Relaxed crystal structures

Pa2U2Sb3 (P-4m2), relaxed in PBE:
{"group": "P-4m2", "cell": {"a": 5.246, "c": 7.301}, "sites": [["U", "2g", 0, 0.5, 0.2535], ["Pa", "2g", 0, 0.5, 0.7471], ["Sb", "1a", 0, 0, 0], ["Sb", "1c", 0.5, 0.5, 0.5], ["Sb", "1d", 0, 0, 0.5]]}

Sc2CoSb4 (P-4m2), relaxed in PBE:
{"group": "P-4m2", "cell": {"a": 4.276, "c": 8.769}, "sites": [["Sc", "2g", 0, 0.5, 0.2315], ["Co", "1a", 0, 0, 0], ["Sb", "1c", 0.5, 0.5, 0.5], ["Sb", "1d", 0, 0, 0.5], ["Sb", "2g", 0, 0.5, 0.8629]]}

U2FeSb4 (P-4m2), relaxed in PBE:
{"group": "P-4m2", "cell": {"a": 4.387, "c": 8.818}, "sites": [["U", "2g", 0, 0.5, 0.2183], ["Fe", "1a", 0, 0, 0], ["Sb", "1c", 0.5, 0.5, 0.5], ["Sb", "1d", 0, 0, 0.5], ["Sb", "2g", 0, 0.5, 0.8491]]}
